Relaxed crystal structures

Sn3PS4Cl3 (R3), relaxed in HSE06+D3:
{"group": "R3", "cell": {"a": 14.057, "c": 5.489}, "sites": [["Sn", "9b", 0.1109, 0.887, 0], ["P", "3a", 0, 0, 0.4648], ["S", "3a", 0, 0, 0.0813], ["S", "9b", 0.036, 0.1545, 0.5452], ["Cl", "9b", 0.1486, 0.7497, 0.6444]]}

BiCuSCl2 (Cmcm), relaxed in HSE06+D3:
{"group": "Cmcm", "cell": {"a": 3.962, "b": 12.472, "c": 8.453}, "sites": [["Cu", "4a", 0, 0, 0], ["Bi", "4c", 0, 0.2927, 0.25], ["S", "4c", 0, 0.9341, 0.25], ["Cl", "8f", 0, 0.6482, 0.4373]]}

Mo2S2ICl (Imm2), relaxed in HSE06+D3:
{"group": "Imm2", "cell": {"a": 7.109, "b": 6.971, "c": 9.661}, "sites": [["Mo", "4c", 0.1919, 0, 0.402], ["Mo", "4d", 0, 0.1989, 0.6003], ["S", "4c", 0.2569, 0, 0.6364], ["S", "4d", 0, 0.2653, 0.3633], ["Cl", "4c", 0.2759, 0, 0.1356], ["I", "4d", 0, 0.2453, 0.8904]]}

CuSbSCl2 (Cmcm), relaxed in HSE06+D3:
{"group": "Cmcm", "cell": {"a": 3.839, "b": 12.716, "c": 8.383}, "sites": [["Cu", "4a", 0, 0, 0], ["Sb", "4c", 0, 0.3012, 0.25], ["S", "4c", 0, 0.9337, 0.25], ["Cl", "8f", 0, 0.647, 0.4433]]}

BiAuSCl2 (Cmcm), no spin, relaxed in HSE06+D3:
{"group": "Cmcm", "cell": {"a": 4.024, "b": 14.092, "c": 8.245}, "sites": [["Au", "4a", 0, 0, 0], ["Bi", "4c", 0, 0.2888, 0.25], ["S", "4c", 0, 0.9207, 0.25], ["Cl", "8f", 0, 0.6661, 0.4308]]}

CuSbSCl2 (Cmc21), relaxed in HSE06+D3:
{"group": "Cmc2_1", "cell": {"a": 3.789, "b": 13.099, "c": 8.425}, "sites": [["Cu", "4a", 0, 0.0387, 0.009], ["Sb", "4a", 0, 0.3124, 0.2012], ["S", "4a", 0, 0.9408, 0.2322], ["Cl", "4a", 0, 0.6511, 0.0438], ["Cl", "4a", 0, 0.6445, 0.4208]]}
